Relaxed structures from a DFT study of these cases:
- an O vacancy with 2 N in place of 2 O beside it near the interface of amorphous HfO2 on amorphous In3GaZn2O8
- an O vacancy near the interface of amorphous HfO2 on amorphous In3GaZn2O8

They can include metastable forms and reference structures, such as a clean host or a free molecule. Learned potentials proposed many of the starting structures, and made any amorphous part.

A periodic cell (Ga10Hf40In30N2O157Zn20, charge +4, net moment 2 μB), relaxed in r2SCAN:
259
Lattice="11 0 0 0 11 0 0 0 26.6804" pbc="T T T"
In 1.721 9.217 0.31
O 4.307 5.697 0.367
O 5.098 0.001 0.547
Ga 0.815 4.062 0.739
O 3.462 8.21 0.777
In 9.628 1.777 0.942
O 10.509 5.376 0.947
Zn 5.138 1.905 1.097
O 0.388 7.755 1.175
O 6.94 5.237 1.374
Zn 6.868 7.282 1.391
O 8.823 7.307 1.515
O 7.461 9.639 1.491
O 0.585 2.543 1.848
In 9.618 9.318 1.887
In 1.908 0.891 2.013
In 4.899 9.461 1.963
O 0.721 10.157 1.961
O 1.863 4.974 2.09
In 3.625 6.447 2.16
Zn 7.239 0.382 2.297
In 8.829 5.261 2.297
O 3.572 2.127 2.362
O 9.255 0.371 2.531
Ga 0.668 6.422 2.461
O 6.36 2.216 2.647
O 9.12 3.159 2.663
Zn 6.069 4.165 2.759
O 5.386 7.557 2.778
O 3.195 10.373 2.975
Zn 3.018 3.71 3.278
O 2.075 7.24 3.408
O 4.491 4.994 3.59
O 5.872 10.602 3.585
Zn 4.422 0.892 3.718
O 10.378 5.93 3.71
In 10.975 3.313 3.807
In 1.617 9.212 3.756
Zn 7.838 2.314 3.975
O 7.486 5.236 3.961
O 10.354 9.066 4.011
O 0.788 1.241 4.154
In 10.051 0.127 4.545
In 5.823 6.584 4.642
O 1.818 3.733 4.872
O 7.453 7.98 4.934
In 9.477 7.378 5.027
O 8.108 0.614 5.053
In 6.772 9.864 5.336
O 3.677 1.477 5.36
O 9.73 3.468 5.458
Ga 8.011 4.595 5.63
O 7.061 2.994 5.68
O 3.963 6.95 5.78
O 1.955 9.251 5.834
In 1.693 1.625 6.039
In 2.71 5.285 5.989
O 6.367 5.464 6.328
O 4.835 9.755 6.404
O 10.857 0.296 6.532
O 9.143 5.77 6.563
Ga 3.472 8.515 6.564
Ga 4.322 0.502 6.772
Zn 5.5 3.568 6.762
O 10.059 8.198 6.862
In 7.683 1.435 7.036
Zn 0.446 9.459 7.012
O 1.058 5.689 7.189
In 10.573 4.147 7.301
O 7.435 10.358 7.283
O 5.604 1.599 7.442
O 3.792 4.206 7.385
O 2.76 0.594 7.757
O 0.934 2.572 7.831
Ga 9.446 6.929 8.037
O 9.15 2.526 8.056
Zn 6.641 6.076 8.081
O 3.024 8.251 8.441
In 10.553 0.951 8.5
Zn 1.573 6.781 8.65
O 6.431 4.127 8.664
O 7.803 7.46 8.757
O 0.565 9.993 8.968
O 9.62 5.067 9.119
In 7.063 9.477 9.055
Zn 2.23 2.265 9.25
In 4.427 4.576 9.349
In 2.696 10.201 9.336
Zn 5.455 1.431 9.401
O 10.821 7.317 9.477
O 7.312 1.485 9.734
In 8.093 3.518 9.706
O 5.506 6.378 9.714
O 4.834 10.566 9.684
O 8.917 10.156 9.794
O 4.055 2.634 9.899
O 2.747 5.961 10.051
Ga 10.34 9.035 10.104
In 4.062 7.587 10.43
O 10.437 1.334 10.514
O 2.346 0.708 10.702
Ga 9.774 6.08 10.723
O 6.159 8.872 10.928
O 1.558 3.181 10.96
In 8.506 0.722 11.224
O 8.038 5.261 11.231
O 9.039 7.76 11.243
In 6.976 7.001 11.302
O 3.152 9.113 11.467
Ga 4.993 10.243 11.567
Zn 0.77 0.36 11.693
O 8.655 2.82 11.789
In 2.068 4.986 11.763
O 0.037 9.528 11.82
In 3.572 2.041 11.918
In 10.735 3.018 11.928
O 10.899 5.322 11.977
O 5.449 0.977 12.237
O 3.932 4.12 12.151
O 5.077 6.816 12.463
In 1.503 8.444 12.826
Zn 7.89 4.198 12.866
O 8.007 10.613 12.913
In 9.143 8.807 13.052
O 10.824 1.268 13.153
Ga 4.813 5.189 13.293
O 2.148 6.464 13.341
O 2.627 1.016 13.519
O 5.061 9.898 13.535
O 7.515 7.62 13.692
O 1.051 3.793 13.75
O 6.315 4.293 13.838
O 10.703 7.634 13.803
Zn 5.647 8.094 13.867
Hf 6.308 0.443 14.2
Hf 0.287 5.715 14.157
N 9.237 4.627 14.32
Zn 3.34 10.443 14.403
Zn 9.796 0.595 14.743
Hf 1.2 1.945 14.688
O 2.32 8.761 14.706
O 4.146 5.292 15.035
O 5.174 1.937 15.079
N 9.316 5.519 15.239
O 8.036 0.462 15.335
Zn 7.74 6.796 15.408
O 0.516 10.882 15.379
Hf 3.103 7.016 15.479
O 10.424 2.334 15.601
O 4.9 7.972 15.651
Hf 5.702 3.92 15.811
O 1.293 6.027 15.898
O 5.809 10.737 16.11
O 2.436 2.384 16.193
O 3.081 10.718 16.327
O 7.406 2.829 16.357
O 6.662 5.545 16.446
Hf 9.254 3.638 16.553
Hf 1.345 9.729 16.748
Hf 4.314 1.2 16.875
O 7.652 7.995 16.947
Hf 5.788 8.948 17.223
Hf 7.74 0.885 17.301
O 2.546 7.821 17.326
O 4.544 3.408 17.362
O 10.786 8.201 17.365
O 0.158 4.198 17.535
O 9.461 10.722 17.65
Hf 2.04 3.319 17.91
Hf 0.841 6.5 17.91
O 8.726 4.84 18.069
O 9.203 2.167 18.156
O 5.922 1.276 18.281
Hf 9.037 8.804 18.33
Hf 7.065 6.033 18.394
O 5.346 7.411 18.47
O 4.501 9.915 18.532
O 7.209 10.039 18.484
O 1.258 10.687 18.482
O 3.322 1.83 18.671
O 2.25 5.153 18.782
O 0.845 2.18 19.07
Hf 10.467 0.589 19.247
O 6.015 4.759 19.326
Hf 5.211 2.981 19.493
Hf 10.101 3.748 19.454
O 10.715 5.881 19.547
O 8.347 7.237 19.49
Hf 3.686 8.163 19.504
O 1.534 7.668 19.708
O 10.05 9.483 19.948
Hf 2.486 0.674 20.147
Hf 5.905 10.724 20.069
O 6.818 2.377 20.484
O 8.652 4.534 20.623
O 4.499 1.034 20.738
O 9.803 1.987 20.656
O 3.646 6.564 20.729
Hf 1.562 5.746 20.762
O 2.687 9.708 20.752
O 5.064 9.054 20.935
O 0.593 0.194 21.008
O 0.471 3.993 21.055
O 4.277 3.689 21.16
Hf 9.289 6.349 21.182
Hf 0.684 9.072 21.233
O 7.358 10.62 21.371
O 2.264 1.926 21.739
O 0.128 6.977 21.88
Hf 7.523 3.443 21.973
Hf 0.256 2.116 22.14
O 8.024 7.597 22.109
Hf 4.43 5.482 22.306
O 6.434 5.157 22.402
O 2.268 5.614 22.614
Hf 4.137 2.139 22.695
Hf 3.899 9.125 22.678
Hf 8.196 9.508 22.706
O 1.96 8.559 22.843
O 10.22 9.379 22.79
O 8.891 5.33 23.026
O 4.187 0.03 23.14
O 6.206 2.326 23.206
O 8.951 2.574 23.223
O 4.818 7.358 23.297
O 0.58 0.664 23.73
O 4.047 4.024 23.659
O 0.462 3.245 23.821
Hf 7.268 6.555 23.833
Hf 1.356 6.868 23.902
O 7.274 8.612 24.297
O 8.628 10.901 24.257
Hf 9.737 4.198 24.546
O 3.202 1.815 24.584
Hf 7.522 1.669 24.662
Hf 10.51 10.222 24.725
O 6.141 0.16 24.925
O 10.946 5.881 24.934
O 3.764 9.182 24.888
O 5.753 5.779 25.026
O 2.809 6.299 25.087
Hf 4.137 0.112 25.313
Hf 1.175 1.876 25.288
O 0.597 8.478 25.27
O 8.025 3.493 25.407
O 8.443 6.21 25.458
Hf 3.859 4.277 25.636
Hf 4.489 7.354 25.648
Hf 7.295 9.877 26.114
O 10.853 0.534 26.215
O 10.578 3.104 26.183
O 9.297 9.131 26.217
O 5.3 3.063 26.279
O 2.156 3.5 26.297
Zn 6.725 4.577 26.303
Hf 10.021 7.107 26.374
O 2.387 0.266 26.53
O 7.923 0.957 26.641
O 6.024 8.295 26.61

A periodic cell (Ga10Hf40In30N2O157Zn20, charge +2), relaxed in r2SCAN:
259
Lattice="11 0 0 0 11 0 0 0 26.6804" pbc="T T T"
In 1.711 9.217 0.292
O 4.293 5.704 0.351
O 5.074 0.015 0.544
Ga 0.81 4.059 0.736
O 3.453 8.215 0.764
In 9.621 1.78 0.937
O 10.507 5.38 0.948
Zn 5.127 1.913 1.099
O 0.375 7.761 1.163
O 6.938 5.241 1.374
Zn 6.86 7.288 1.383
O 8.814 7.309 1.513
O 7.45 9.645 1.482
O 0.581 2.541 1.852
In 9.61 9.321 1.878
In 4.894 9.464 1.949
O 0.715 10.161 1.949
In 1.908 0.892 1.995
O 1.858 4.972 2.089
In 3.62 6.449 2.148
Zn 7.234 0.39 2.294
In 8.824 5.265 2.304
O 3.566 2.133 2.372
Ga 0.66 6.424 2.448
O 9.248 0.373 2.531
O 6.366 2.223 2.645
O 9.118 3.163 2.67
Zn 6.069 4.167 2.756
O 5.378 7.56 2.775
O 3.186 10.375 2.966
Zn 3.015 3.716 3.3
O 2.068 7.256 3.376
O 4.493 4.998 3.571
O 5.864 10.606 3.578
Zn 4.402 0.88 3.728
O 10.372 5.941 3.705
In 10.976 3.304 3.821
In 1.604 9.219 3.751
Zn 7.829 2.327 4.001
O 7.474 5.231 3.971
O 10.34 9.071 4.001
O 0.777 1.233 4.166
In 10.033 0.126 4.558
In 5.805 6.582 4.653
O 1.819 3.739 4.887
O 7.441 7.985 4.916
In 9.467 7.381 5.029
O 8.092 0.624 5.064
In 6.759 9.867 5.341
O 3.657 1.467 5.366
O 9.724 3.455 5.463
O 7.052 3.004 5.715
Ga 7.993 4.605 5.652
O 3.934 6.939 5.768
O 1.939 9.237 5.824
In 1.673 1.585 6.067
In 2.702 5.261 6.059
O 6.362 5.484 6.355
O 4.816 9.743 6.375
O 10.831 0.283 6.546
O 9.15 5.77 6.549
Ga 3.452 8.502 6.575
Ga 4.311 0.487 6.778
Zn 5.502 3.581 6.844
O 10.062 8.192 6.854
Zn 0.45 9.449 7.032
In 7.67 1.437 7.076
O 1.043 5.669 7.233
In 10.553 4.127 7.327
O 7.411 10.357 7.287
O 5.586 1.593 7.445
O 3.804 4.244 7.467
O 2.741 0.537 7.739
O 0.923 2.55 7.843
Ga 9.447 6.923 8.04
O 9.146 2.531 8.08
Zn 6.612 6.076 8.132
O 3.014 8.233 8.439
In 10.521 0.92 8.534
O 6.416 4.124 8.707
Zn 1.577 6.753 8.707
O 7.802 7.475 8.722
O 0.569 9.982 8.97
O 9.598 5.089 9.112
In 7.08 9.473 9.075
Zn 2.178 2.273 9.298
Zn 5.454 1.403 9.416
In 2.696 10.183 9.36
In 4.416 4.562 9.477
O 10.815 7.325 9.476
O 7.317 1.474 9.711
O 4.836 10.542 9.671
In 8.081 3.538 9.76
O 5.512 6.369 9.769
O 8.948 10.198 9.758
O 4.037 2.586 9.875
O 2.727 5.964 10.123
Ga 10.34 9.041 10.13
O 10.45 1.359 10.537
In 4.064 7.564 10.5
O 2.325 0.709 10.695
Ga 9.772 6.1 10.736
O 6.176 8.873 10.932
O 1.569 3.196 10.998
In 8.515 0.754 11.235
O 9.053 7.807 11.238
O 8.059 5.296 11.263
In 6.992 7.023 11.408
O 3.164 9.133 11.47
Ga 4.994 10.228 11.571
Zn 0.774 0.394 11.745
O 8.636 2.851 11.78
O 0.056 9.559 11.822
In 3.57 2.042 11.912
In 2.065 4.987 11.885
In 10.722 3.061 11.971
O 4.004 4.146 12.035
O 10.902 5.335 11.974
O 5.44 0.967 12.21
O 5.076 6.837 12.489
In 1.49 8.445 12.864
O 7.982 10.607 12.877
Zn 8.085 4.31 13.011
In 9.152 8.833 13.08
O 10.811 1.314 13.19
Ga 4.865 5.166 13.255
O 2.197 6.507 13.371
O 2.633 0.999 13.503
O 5.078 9.889 13.536
O 1.16 3.796 13.728
O 7.515 7.623 13.674
O 6.351 4.263 13.776
O 10.711 7.67 13.792
Zn 5.664 8.085 13.934
Hf 6.329 0.438 14.186
Hf 0.133 5.693 14.226
N 9.414 4.502 14.392
Zn 3.358 10.437 14.41
Hf 1.236 1.993 14.677
O 2.339 8.765 14.735
Zn 9.855 0.591 14.843
O 5.195 1.934 15.039
O 4.17 5.259 14.979
O 8.059 0.463 15.313
O 0.543 10.79 15.322
N 9.466 5.642 15.44
Zn 7.921 6.765 15.406
Hf 3.091 6.951 15.42
O 4.87 7.965 15.671
O 10.56 2.251 15.751
Hf 5.786 3.923 15.76
O 1.35 5.971 15.918
O 5.811 10.736 16.088
O 2.497 2.427 16.178
O 7.465 2.84 16.323
O 3.086 10.757 16.328
Hf 9.336 3.749 16.386
O 6.635 5.581 16.422
Hf 1.381 9.696 16.718
Hf 4.343 1.235 16.841
O 7.642 8.021 16.919
Hf 5.793 8.944 17.203
Hf 7.776 0.934 17.287
O 4.649 3.396 17.334
O 2.54 7.806 17.326
O 10.786 8.188 17.351
O 0.151 4.215 17.557
O 9.48 10.698 17.601
Hf 2.001 3.317 17.893
Hf 0.825 6.483 17.865
O 8.661 4.74 18.087
O 9.195 2.107 18.212
O 5.939 1.278 18.269
Hf 9.03 8.801 18.289
Hf 7.069 5.998 18.353
O 5.34 7.418 18.464
O 4.497 9.915 18.53
O 7.221 10.05 18.485
O 1.266 10.668 18.468
O 3.332 1.868 18.655
O 2.247 5.134 18.787
O 0.843 2.156 19.06
Hf 10.458 0.575 19.213
Hf 10.031 3.717 19.402
O 5.996 4.786 19.358
Hf 5.215 2.993 19.453
O 10.692 5.873 19.531
O 8.344 7.222 19.455
Hf 3.672 8.153 19.458
O 1.512 7.663 19.704
O 10.033 9.477 19.935
Hf 5.907 10.723 20.039
Hf 2.485 0.666 20.095
O 6.808 2.379 20.478
O 8.652 4.526 20.649
O 4.494 1.029 20.716
O 9.797 1.964 20.665
Hf 1.534 5.733 20.73
O 3.63 6.572 20.716
O 2.688 9.7 20.735
O 5.066 9.053 20.924
O 0.602 0.186 20.987
O 0.455 3.98 21.033
O 4.276 3.683 21.148
Hf 9.28 6.351 21.142
Hf 0.681 9.069 21.194
O 7.337 10.63 21.381
O 2.267 1.919 21.706
O 0.109 6.972 21.876
Hf 7.498 3.441 21.961
Hf 0.268 2.122 22.091
O 8.01 7.598 22.089
Hf 4.413 5.476 22.267
O 6.418 5.158 22.403
O 2.253 5.606 22.592
Hf 3.893 9.124 22.637
Hf 4.126 2.133 22.663
Hf 8.188 9.505 22.687
O 1.95 8.557 22.825
O 10.211 9.384 22.777
O 8.88 5.347 23.035
O 4.18 0.026 23.128
O 6.186 2.324 23.212
O 8.911 2.58 23.232
O 4.803 7.356 23.289
O 4.032 4.025 23.642
O 0.58 0.659 23.718
O 0.434 3.237 23.806
Hf 7.262 6.555 23.814
Hf 1.342 6.865 23.866
O 7.27 8.612 24.288
O 8.614 10.899 24.255
Hf 9.72 4.197 24.53
O 3.188 1.815 24.567
Hf 7.51 1.676 24.655
Hf 10.505 10.225 24.699
O 6.131 0.158 24.926
O 10.936 5.882 24.925
O 3.75 9.186 24.878
O 5.748 5.783 25.021
O 2.796 6.303 25.068
Hf 4.125 0.113 25.294
Hf 1.159 1.881 25.265
O 0.585 8.479 25.255
O 8.021 3.491 25.425
O 8.426 6.219 25.462
Hf 3.849 4.282 25.614
Hf 4.476 7.358 25.621
Hf 7.293 9.877 26.099
O 10.839 0.542 26.199
O 10.574 3.112 26.183
O 9.292 9.132 26.213
O 5.287 3.072 26.28
O 2.15 3.502 26.287
Zn 6.716 4.589 26.298
Hf 10.013 7.107 26.36
O 2.375 0.268 26.52
O 7.915 0.956 26.64
O 6.011 8.301 26.602

A periodic cell (Ga10Hf40In30N2O157Zn20, charge +4), relaxed in r2SCAN:
259
Lattice="11 0 0 0 11 0 0 0 26.6804" pbc="T T T"
In 1.72 9.217 0.314
O 4.306 5.695 0.367
O 5.105 10.994 0.543
Ga 0.809 4.062 0.742
O 3.46 8.208 0.777
In 9.622 1.774 0.944
O 10.505 5.375 0.943
Zn 5.143 1.898 1.097
O 0.381 7.755 1.174
O 6.941 5.228 1.373
Zn 6.863 7.274 1.394
O 8.816 7.302 1.508
O 7.463 9.642 1.493
O 0.581 2.541 1.847
In 9.617 9.313 1.887
In 1.906 0.892 2.018
In 4.898 9.456 1.965
O 0.721 10.155 1.963
O 1.857 4.971 2.094
In 3.624 6.442 2.162
Zn 7.243 0.373 2.321
In 8.828 5.258 2.298
O 3.573 2.127 2.359
O 9.257 0.366 2.531
Ga 0.667 6.423 2.462
O 6.358 2.205 2.655
O 9.119 3.156 2.664
Zn 6.071 4.156 2.759
O 5.385 7.551 2.78
O 3.196 10.373 2.973
Zn 3.02 3.708 3.283
O 2.075 7.244 3.399
O 4.495 4.988 3.584
O 5.87 10.591 3.591
Zn 4.429 0.893 3.713
O 10.376 5.927 3.708
In 10.977 3.313 3.808
In 1.62 9.212 3.758
Zn 7.841 2.316 3.984
O 7.484 5.227 3.964
O 10.353 9.059 4.008
O 0.79 1.237 4.147
In 10.052 0.12 4.542
In 5.818 6.572 4.645
O 1.823 3.727 4.878
O 7.45 7.968 4.931
O 8.108 0.607 5.05
In 9.475 7.372 5.029
In 6.773 9.851 5.343
O 3.681 1.47 5.356
O 9.73 3.462 5.456
Ga 8.008 4.591 5.636
O 7.061 2.99 5.69
O 3.958 6.931 5.779
O 1.958 9.237 5.835
In 1.696 1.615 6.031
In 2.715 5.262 6.022
O 6.365 5.457 6.336
O 4.833 9.741 6.403
O 10.866 0.281 6.522
O 9.144 5.763 6.566
Ga 3.472 8.496 6.567
Ga 4.326 0.491 6.764
Zn 5.506 3.562 6.796
O 10.048 8.197 6.861
In 7.687 1.423 7.035
Zn 0.449 9.44 7.012
O 1.056 5.677 7.203
In 10.569 4.137 7.306
O 7.438 10.346 7.286
O 5.609 1.585 7.438
O 3.798 4.203 7.427
O 2.766 0.584 7.751
O 0.938 2.563 7.819
Ga 9.441 6.925 8.039
O 9.152 2.515 8.053
Zn 6.633 6.068 8.089
O 3.028 8.232 8.444
In 10.56 0.938 8.483
O 6.431 4.122 8.684
Zn 1.578 6.755 8.674
O 7.798 7.453 8.765
O 0.574 9.98 8.964
O 9.612 5.051 9.124
In 7.057 9.475 9.065
Zn 2.25 2.254 9.226
In 2.71 10.183 9.322
Zn 5.471 1.401 9.396
In 4.434 4.561 9.405
O 10.815 7.304 9.468
O 7.325 1.465 9.734
In 8.096 3.503 9.717
O 5.509 6.378 9.725
O 4.858 10.531 9.673
O 8.925 10.141 9.789
O 4.075 2.598 9.883
O 2.748 5.957 10.082
Ga 10.345 9.02 10.101
O 10.455 1.333 10.489
In 4.064 7.575 10.455
O 2.372 0.685 10.688
Ga 9.782 6.062 10.728
O 1.608 3.169 10.946
O 6.193 8.878 10.963
In 8.531 0.703 11.218
O 8.046 5.239 11.261
In 6.988 6.986 11.294
O 9.046 7.742 11.252
O 3.178 9.117 11.484
Zn 0.785 0.339 11.65
Ga 4.995 10.23 11.571
O 8.677 2.796 11.785
In 2.097 4.97 11.812
O 0.046 9.516 11.809
In 3.573 2.045 11.9
In 10.765 3.023 11.888
O 10.94 5.31 11.946
O 4.009 4.135 12.082
O 5.453 0.967 12.237
O 5.104 6.82 12.47
In 1.502 8.429 12.824
Zn 7.905 4.149 12.899
O 8.058 10.621 12.936
O 10.874 1.265 13.106
In 9.148 8.78 13.067
Ga 4.839 5.187 13.287
O 2.193 6.489 13.363
O 2.647 1.036 13.52
O 5.071 9.903 13.558
O 1.188 3.802 13.692
O 7.527 7.614 13.741
O 10.725 7.621 13.796
O 6.322 4.283 13.87
Zn 5.668 8.097 13.879
N 9.36 4.75 14.147
Hf 6.301 0.46 14.196
Hf 0.29 5.682 14.18
Zn 3.336 10.445 14.393
Zn 9.766 0.677 14.643
Hf 1.214 1.977 14.653
O 2.269 8.795 14.726
O 4.131 5.293 15.013
O 5.152 1.928 15.093
N 9.33 5.576 15.1
O 8.036 0.526 15.321
O 0.471 0.001 15.434
O 10.343 2.527 15.367
Zn 7.71 6.725 15.441
Hf 3.082 7.019 15.457
O 4.876 7.985 15.649
Hf 5.66 3.93 15.828
O 1.327 5.995 15.943
O 5.85 10.754 16.14
O 2.401 2.364 16.208
O 3.083 10.713 16.321
O 7.364 2.848 16.397
O 6.559 5.565 16.493
Hf 9.227 3.593 16.627
Hf 1.319 9.768 16.728
Hf 4.298 1.191 16.89
O 7.635 7.986 16.956
Hf 5.771 8.94 17.221
Hf 7.694 0.854 17.286
O 2.536 7.84 17.331
O 4.489 3.413 17.374
O 10.778 8.228 17.356
O 0.147 4.139 17.544
O 9.429 10.738 17.668
Hf 2.054 3.323 17.917
Hf 0.852 6.539 17.905
O 8.754 4.957 17.985
O 9.21 2.182 18.126
O 5.906 1.279 18.295
Hf 9.022 8.807 18.331
Hf 7.043 6.055 18.413
O 5.336 7.425 18.492
O 4.489 9.926 18.529
O 7.191 10.032 18.491
O 1.245 10.696 18.483
O 3.315 1.82 18.681
O 2.231 5.161 18.794
O 0.855 2.183 19.099
Hf 10.462 0.586 19.257
O 6.013 4.751 19.327
Hf 5.202 2.979 19.503
Hf 10.143 3.767 19.472
O 10.72 5.888 19.546
O 8.337 7.261 19.509
Hf 3.666 8.185 19.504
O 1.524 7.685 19.713
O 10.046 9.492 19.945
Hf 5.896 10.728 20.076
Hf 2.472 0.688 20.163
O 6.815 2.382 20.487
O 9.796 2.003 20.647
O 8.632 4.546 20.567
O 4.491 1.042 20.749
O 3.634 6.581 20.731
Hf 1.562 5.764 20.762
O 2.674 9.721 20.759
O 5.052 9.065 20.939
O 0.576 0.199 21.02
O 0.46 4.007 21.074
O 4.26 3.695 21.159
Hf 9.285 6.35 21.176
Hf 0.673 9.078 21.242
O 7.352 10.618 21.375
O 2.251 1.933 21.758
O 0.12 6.985 21.88
Hf 7.535 3.453 21.967
O 8.03 7.594 22.12
Hf 0.239 2.115 22.156
Hf 4.424 5.487 22.302
O 6.428 5.16 22.393
O 2.265 5.618 22.615
Hf 4.134 2.146 22.7
Hf 3.892 9.129 22.683
Hf 8.187 9.507 22.713
O 1.953 8.563 22.847
O 10.212 9.382 22.795
O 8.882 5.302 22.999
O 4.178 0.034 23.145
O 6.21 2.337 23.197
O 8.962 2.567 23.215
O 4.812 7.358 23.297
O 0.571 0.666 23.736
O 4.048 4.031 23.66
O 0.464 3.248 23.828
Hf 7.262 6.552 23.83
Hf 1.356 6.87 23.906
O 7.26 8.609 24.3
O 8.623 10.899 24.259
Hf 9.735 4.201 24.547
O 3.201 1.823 24.59
Hf 7.52 1.669 24.655
Hf 10.504 10.22 24.731
O 6.137 0.165 24.92
O 10.944 5.881 24.929
O 3.764 9.183 24.89
O 5.753 5.781 25.028
O 2.806 6.301 25.091
Hf 4.133 0.115 25.314
Hf 1.172 1.876 25.294
O 0.593 8.477 25.273
O 8.018 3.496 25.392
O 8.45 6.199 25.438
Hf 3.853 4.276 25.638
Hf 4.488 7.354 25.65
Hf 7.286 9.883 26.119
O 10.851 0.53 26.221
O 10.57 3.102 26.183
O 9.288 9.128 26.213
O 5.295 3.061 26.281
O 2.149 3.503 26.299
Zn 6.719 4.57 26.302
Hf 10.017 7.107 26.372
O 2.385 0.267 26.531
O 7.92 0.961 26.633
O 6.021 8.294 26.617
